Relaxed structures from a DFT study of these cases:
- a top Hf atom (originally bonded to 6 O) carrying 1 hfac (the surface has 1 H on its O atoms) on bare monoclinic HfO2(-111)
- the reaction Hf* + Hhfac(g) → Hf(hfac)* + H* (on O) at a top Hf atom (originally bonded to 6 O) on bare monoclinic HfO2(-111)

They can include metastable forms and reference structures, such as a clean host or a free molecule. Learned potentials proposed many of the starting structures, and made any amorphous part.

A slab (C5F6H2Hf36O74), relaxed in r2SCAN+rVV10 with the first 36 atoms held:
123
Lattice="11.8704 0 0 -4.9449 11.0328 0 0 0 27.5" pbc="T T F"
O 7.925 3.174 6
O 2.319 6.852 6
O -3.286 10.529 6
O 10.59 0.415 6.448
O 4.985 4.093 6.448
O -0.62 7.771 6.448
O 4.385 0.5 6.553
O -1.22 4.177 6.553
O 5.045 7.855 6.553
O 8.164 0.628 6.949
Hf 9.442 2.306 6.904
O 2.559 4.306 6.949
Hf 3.837 5.984 6.904
O -3.046 7.983 6.949
Hf -1.768 9.662 6.904
O 1.771 1.988 7.136
O 8.036 5.665 7.136
O 2.431 9.343 7.136
Hf 3.791 2.556 7.16
Hf -1.815 6.234 7.16
Hf 4.451 9.911 7.16
Hf 6.25 0.095 7.445
Hf 0.579 0.316 7.425
Hf 0.645 3.773 7.445
Hf 6.844 3.994 7.425
Hf 6.91 7.45 7.445
Hf 1.239 7.671 7.425
O 5.826 2.099 7.943
O 0.221 5.776 7.943
O 6.486 9.454 7.943
O -0.571 2.208 8.154
O 5.695 5.886 8.154
O 0.089 9.564 8.154
O 8.513 3.061 8.492
O 2.908 6.738 8.492
O -2.697 10.416 8.492
O 3.739 2.901 9.122
O -1.87 6.557 9.131
O 4.396 10.265 9.132
O 6.642 0.178 9.499
O 1.026 3.857 9.502
O 7.301 7.537 9.494
O 0.229 0.274 9.735
O 6.488 3.939 9.734
O 0.89 7.622 9.73
Hf 5.498 2.022 10.044
Hf -0.12 5.7 10.033
Hf 6.141 9.388 10.026
O 4.22 0.423 10.183
O -1.389 4.105 10.244
O 4.869 7.792 10.162
Hf -0.295 2.255 10.313
Hf 5.982 5.923 10.266
Hf 0.381 9.597 10.272
Hf 8.524 3.514 10.511
Hf 2.937 7.23 10.495
Hf -2.664 10.879 10.467
O 9.648 1.673 10.579
O 4.05 5.356 10.594
O -1.568 9.025 10.557
Hf 2.781 3.77 10.723
Hf -2.837 7.438 10.732
Hf 8.363 0.093 10.763
O 1.774 1.831 11.034
O 8.029 5.505 11.04
O 2.428 9.202 11.048
O 7.23 1.919 11.286
O 1.619 5.603 11.269
O -3.987 9.285 11.269
O 4.465 2.841 11.62
O -1.074 6.589 11.637
O 5.178 10.239 11.642
O 6.026 6.504 12.249
O 0.396 10.051 12.285
O -0.227 2.679 12.358
O 3.213 7.258 12.61
O -2.365 10.934 12.588
O 8.862 3.554 12.664
O 2.433 3.675 12.819
O -3.175 7.374 12.806
O 8.018 0.013 12.856
Hf 1.509 1.705 13.203
O 6.422 3.83 13.323
Hf 7.65 5.47 13.281
Hf 1.991 5.682 13.316
Hf 2.086 9.14 13.348
Hf -3.591 9.353 13.324
Hf 7.626 2.011 13.433
Hf 4.465 3.238 13.595
Hf -1.136 6.916 13.606
Hf 5.156 10.576 13.605
O 0.273 0.114 13.653
O 0.887 7.463 13.661
O 5.678 1.489 13.797
O 0.075 5.126 13.823
Hf -1.277 3.509 13.932
Hf 5.069 7.158 13.856
O 6.396 8.821 13.888
Hf -0.504 10.835 13.873
O 9.644 1.516 14.108
O 3.85 5.304 14.192
O -2.368 5.409 14.241
O -1.735 8.967 14.219
O 3.258 1.661 14.317
O 3.944 9.031 14.319
O 0.494 2.609 14.8
O 6.557 6.206 14.753
O 1.008 9.974 14.779
O 7.747 2.776 15.456
H 0.585 2.451 15.741
F 5.089 3.567 16.004
O -1.575 3.691 16.095
C 7.434 3.444 16.466
F -0.942 6.39 16.642
C 9.622 4.422 16.858
C 6.001 3.208 16.969
F 5.806 1.916 17.217
C 8.263 4.322 17.158
C -1.42 5.515 17.56
H 7.844 4.943 17.933
F 5.689 3.909 18.053
F -0.364 4.978 18.179
F -2.117 6.219 18.455

A slab (C5F6H2Hf36O74), relaxed in r2SCAN+rVV10 with the first 36 atoms held:
123
Lattice="11.8704 0 0 -4.9449 11.0328 0 0 0 27.5" pbc="T T F"
O 7.925 3.174 6
O 2.319 6.852 6
O -3.286 10.529 6
O 10.59 0.415 6.448
O 4.985 4.093 6.448
O -0.62 7.771 6.448
O 4.385 0.5 6.553
O -1.22 4.177 6.553
O 5.045 7.855 6.553
O 8.164 0.628 6.949
Hf 9.442 2.306 6.904
O 2.559 4.306 6.949
Hf 3.837 5.984 6.904
O -3.046 7.983 6.949
Hf -1.768 9.662 6.904
O 1.771 1.988 7.136
O 8.036 5.665 7.136
O 2.431 9.343 7.136
Hf 3.791 2.556 7.16
Hf -1.815 6.234 7.16
Hf 4.451 9.911 7.16
Hf 6.25 0.095 7.445
Hf 0.579 0.316 7.425
Hf 0.645 3.773 7.445
Hf 6.844 3.994 7.425
Hf 6.91 7.45 7.445
Hf 1.239 7.671 7.425
O 5.826 2.099 7.943
O 0.221 5.776 7.943
O 6.486 9.454 7.943
O -0.571 2.208 8.154
O 5.695 5.886 8.154
O 0.089 9.564 8.154
O 8.513 3.061 8.492
O 2.908 6.738 8.492
O -2.697 10.416 8.492
O 3.739 2.901 9.121
O -1.87 6.557 9.131
O 4.396 10.265 9.133
O 6.642 0.177 9.5
O 1.025 3.857 9.502
O 7.3 7.538 9.494
O 0.228 0.273 9.735
O 6.487 3.939 9.735
O 0.892 7.623 9.73
Hf 5.498 2.021 10.045
Hf -0.121 5.701 10.035
Hf 6.138 9.388 10.027
O 4.221 0.422 10.182
O -1.389 4.105 10.247
O 4.868 7.792 10.159
Hf -0.295 2.254 10.311
Hf 5.981 5.923 10.264
Hf 0.381 9.597 10.272
Hf 8.524 3.511 10.511
Hf 2.937 7.23 10.496
Hf -2.664 10.878 10.466
O 9.647 1.672 10.577
O 4.05 5.356 10.595
O -1.569 9.026 10.554
Hf 2.781 3.77 10.721
Hf -2.835 7.44 10.733
Hf 8.363 0.094 10.767
O 1.774 1.83 11.032
O 8.029 5.505 11.037
O 2.43 9.202 11.052
O 7.23 1.918 11.291
O 1.62 5.604 11.269
O -3.988 9.285 11.269
O 4.461 2.837 11.616
O -1.072 6.593 11.638
O 5.177 10.238 11.647
O 6.029 6.512 12.245
O 0.395 10.048 12.284
O -0.229 2.67 12.357
O 3.219 7.255 12.612
O -2.367 10.932 12.587
O 8.859 3.549 12.66
O 2.434 3.675 12.817
O -3.177 7.375 12.806
O 8.02 0.019 12.861
Hf 1.51 1.701 13.199
O 6.414 3.833 13.301
Hf 7.652 5.468 13.264
Hf 1.993 5.681 13.317
Hf 2.085 9.141 13.349
Hf -3.595 9.352 13.324
Hf 7.621 2.021 13.445
O 0.268 0.113 13.645
Hf 4.463 3.238 13.59
Hf -1.134 6.917 13.613
Hf 5.152 10.58 13.611
O 0.891 7.463 13.659
O 5.68 1.485 13.784
O 0.079 5.125 13.82
Hf -1.274 3.507 13.928
Hf 5.07 7.158 13.855
O 6.394 8.82 13.897
Hf -0.506 10.834 13.87
O 9.627 1.522 14.132
O 3.854 5.299 14.199
O -2.367 5.403 14.217
O -1.737 8.969 14.218
O 3.259 1.658 14.311
O 3.944 9.031 14.319
O 6.557 6.191 14.748
O 0.494 2.6 14.793
O 1.006 9.974 14.778
O 7.722 2.9 15.473
H 0.609 2.504 15.739
F 5.111 3.306 15.978
O -1.524 3.73 16.086
C 7.452 3.708 16.388
F -0.912 6.564 16.407
C 9.701 4.567 16.766
C 6.014 3.673 16.941
C 8.336 4.583 17.023
F 5.603 4.825 17.448
C -1.3 5.683 17.379
H 7.937 5.315 17.706
F 5.928 2.735 17.892
F -0.185 5.181 17.908
F -1.929 6.396 18.313

A slab (C5F6H2Hf36O74), relaxed in r2SCAN+rVV10 with the first 36 atoms held:
123
Lattice="11.8704 0 0 -4.9449 11.0328 0 0 0 27.5" pbc="T T F"
O 7.925 3.174 6
O 2.319 6.852 6
O -3.286 10.529 6
O 10.59 0.415 6.448
O 4.985 4.093 6.448
O -0.62 7.771 6.448
O 4.385 0.5 6.553
O -1.22 4.177 6.553
O 5.045 7.855 6.553
O 8.164 0.628 6.949
Hf 9.442 2.306 6.904
O 2.559 4.306 6.949
Hf 3.837 5.984 6.904
O -3.046 7.983 6.949
Hf -1.768 9.662 6.904
O 1.771 1.988 7.136
O 8.036 5.665 7.136
O 2.431 9.343 7.136
Hf 3.791 2.556 7.16
Hf -1.815 6.234 7.16
Hf 4.451 9.911 7.16
Hf 6.25 0.095 7.445
Hf 0.579 0.316 7.425
Hf 0.645 3.773 7.445
Hf 6.844 3.994 7.425
Hf 6.91 7.45 7.445
Hf 1.239 7.671 7.425
O 5.826 2.099 7.943
O 0.221 5.776 7.943
O 6.486 9.454 7.943
O -0.571 2.208 8.154
O 5.695 5.886 8.154
O 0.089 9.564 8.154
O 8.513 3.061 8.492
O 2.908 6.738 8.492
O -2.697 10.416 8.492
O 3.739 2.889 9.126
O -1.869 6.56 9.131
O 4.388 10.254 9.131
O 6.638 0.168 9.503
O 1.029 3.865 9.498
O 7.299 7.532 9.496
O 0.221 0.266 9.734
O 6.494 3.942 9.737
O 0.894 7.623 9.727
Hf 5.502 2.025 10.046
Hf -0.123 5.696 10.034
Hf 6.14 9.385 10.026
O 4.228 0.423 10.231
O -1.394 4.109 10.221
O 4.874 7.784 10.181
Hf -0.283 2.255 10.302
Hf 5.984 5.916 10.272
Hf 0.364 9.592 10.275
Hf 8.534 3.515 10.525
Hf 2.942 7.2 10.472
O -1.577 9.026 10.541
Hf -2.681 10.894 10.48
O 9.649 1.668 10.574
O 4.041 5.354 10.573
Hf 2.772 3.751 10.736
Hf -2.836 7.438 10.733
Hf 8.368 0.107 10.755
O 1.774 1.838 11.024
O 8.034 5.505 11.054
O 2.429 9.183 11.057
O 7.232 1.919 11.285
O 1.62 5.603 11.279
O -3.994 9.282 11.271
O 4.499 2.887 11.621
O -1.065 6.598 11.638
O 5.158 10.226 11.634
O -0.253 2.721 12.3
O 6.014 6.428 12.274
O 0.381 9.951 12.327
O 3.213 7.266 12.601
O -2.354 10.898 12.584
O 8.826 3.558 12.687
O 2.443 3.685 12.83
O -3.171 7.376 12.809
O 3.043 11.011 12.851
Hf 2.164 9.057 13.223
Hf 1.389 1.791 13.319
Hf 7.683 5.441 13.307
Hf 1.996 5.678 13.332
Hf -3.604 9.344 13.328
Hf 7.64 1.993 13.448
O 6.445 3.789 13.524
O 0.249 0.091 13.592
Hf 4.464 3.206 13.604
Hf -1.13 6.922 13.608
Hf 5.151 10.564 13.595
O 5.644 1.409 13.69
O 0.911 7.496 13.707
O 0.089 5.166 13.83
Hf -0.621 10.86 13.79
Hf 5.097 7.122 13.887
O 6.38 8.808 13.883
O 9.639 1.488 14.05
Hf -1.181 3.469 13.995
O 3.857 5.311 14.206
O -1.728 8.987 14.243
O 3.257 1.635 14.29
O -2.351 5.447 14.275
O 3.916 9.019 14.331
O 0.419 2.609 14.777
O 6.594 6.227 14.773
O 1.024 9.976 14.866
H 1.508 10.526 15.49
O 7.549 2.215 15.589
F 4.863 3.356 16.054
O 9.934 3.552 16.061
C 7.159 2.967 16.522
C 9.208 4.248 16.786
F -0.889 5.847 16.81
F 5.393 1.439 16.942
C 5.706 2.735 16.956
C 7.872 3.979 17.135
C -2.032 5.511 17.417
F -2.862 6.558 17.352
H 7.379 4.61 17.859
F 5.403 3.236 18.145
F -1.757 5.284 18.714
